Relaxed crystal structures

LuCu2ScS4 (P3m1), relaxed in r2SCAN:
{"group": "P3m1", "cell": {"a": 3.788, "c": 12.061}, "sites": [["Sc", "1a", 0, 0, 0], ["Lu", "1a", 0, 0, 0.501], ["Cu", "1c", "2/3", "1/3", 0.1941], ["Cu", "1c", "2/3", "1/3", 0.7027], ["S", "1b", "1/3", "2/3", 0.128], ["S", "1c", "2/3", "1/3", 0.383], ["S", "1b", "1/3", "2/3", 0.6363], ["S", "1c", "2/3", "1/3", 0.8906]]}

Cu2GaBS4 (Pna21), relaxed in r2SCAN:
{"group": "Pna2_1", "cell": {"a": 12.236, "b": 7.181, "c": 5.919}, "sites": [["Ga", "4a", 0.16, 0.0087, 0], ["Cu", "4a", 0.1629, 0.5042, 0.0083], ["B", "4a", 0.4109, 0.2581, -0.0046], ["Cu", "4a", 0.4241, 0.754, 0.0011], ["S", "4a", 0.1611, 0.98, 0.3881], ["S", "4a", 0.1599, 0.5307, 0.3874], ["S", "4a", 0.4091, 0.2528, 0.325], ["S", "4a", 0.4402, 0.7598, 0.3839]]}

LaCu2BS4 (P3121), relaxed in r2SCAN:
{"group": "P3_121", "cell": {"a": 5.834, "c": 14.453}, "sites": [["La", "3a", 0.4486, 0, "1/3"], ["B", "3b", 0.2842, 0, "5/6"], ["Cu", "6c", 0.9321, 0.3338, 0.9123], ["S", "6c", 0.4984, 0.0266, 0.9385], ["S", "6c", 0.2404, 0.3063, 0.8269]]}

BiCu2BS4 (P3121), relaxed in r2SCAN:
{"group": "P3_121", "cell": {"a": 5.792, "c": 14.672}, "sites": [["Bi", "3a", 0.4993, 0, "1/3"], ["B", "3b", 0.3149, 0, "5/6"], ["Cu", "6c", 0.9781, 0.3422, 0.9217], ["S", "6c", 0.529, 0.0209, 0.937], ["S", "6c", 0.2727, 0.3086, 0.8281]]}

DyCu2BS4 (P3121), relaxed in r2SCAN:
{"group": "P3_121", "cell": {"a": 5.722, "c": 14.267}, "sites": [["Dy", "3a", 0.4597, 0, "1/3"], ["B", "3b", 0.2965, 0, "5/6"], ["Cu", "6c", 0.9405, 0.3319, 0.9153], ["S", "6c", 0.5086, 0.0151, 0.939], ["S", "6c", 0.2541, 0.3121, 0.8303]]}

NdCu2BS4 (P3121), relaxed in r2SCAN:
{"group": "P3_121", "cell": {"a": 5.792, "c": 14.388}, "sites": [["Nd", "3a", 0.4525, 0, "1/3"], ["B", "3b", 0.2871, 0, "5/6"], ["Cu", "6c", 0.9346, 0.3329, 0.9132], ["S", "6c", 0.5012, 0.0244, 0.9386], ["S", "6c", 0.2433, 0.3078, 0.8272]]}

PmCu2BS4 (P3121), relaxed in r2SCAN:
{"group": "P3_121", "cell": {"a": 5.778, "c": 14.356}, "sites": [["Pm", "3a", 0.4547, 0, "1/3"], ["B", "3b", 0.2874, 0, "5/6"], ["Cu", "6c", 0.9346, 0.3325, 0.9134], ["S", "6c", 0.5014, 0.0232, 0.9387], ["S", "6c", 0.2438, 0.3085, 0.8274]]}

Cu2CmBS4 (P3121), relaxed in r2SCAN:
{"group": "P3_121", "cell": {"a": 5.77, "c": 14.328}, "sites": [["Cm", "3a", 0.4548, 0, "1/3"], ["B", "3b", 0.287, 0, "5/6"], ["Cu", "6c", 0.9346, 0.3322, 0.9135], ["S", "6c", 0.5013, 0.0229, 0.9388], ["S", "6c", 0.2437, 0.3091, 0.8273]]}

PmCu2BS4 (I-42m), relaxed in r2SCAN:
{"group": "I-42m", "cell": {"a": 6.045, "c": 7.392}, "sites": [["Pm", "2a", 0, 0, 0], ["Cu", "4d", 0, 0.5, 0.25], ["B", "2b", 0, 0, 0.5], ["S", "8i", 0.1839, 0.1839, 0.3515]]}

PmCu2BS4 (Ama2), relaxed in r2SCAN:
{"group": "Ama2", "cell": {"a": 9.507, "b": 9.378, "c": 6.071}, "sites": [["Pm", "4a", 0, 0, 0], ["B", "4b", 0.25, 0.2019, 0.5156], ["Cu", "8c", 0.116, 0.3526, 0.0286], ["S", "8c", 0.0845, 0.2061, 0.3336], ["S", "4b", 0.25, 0.3729, 0.6931], ["S", "4b", 0.25, 0.0391, 0.704]]}
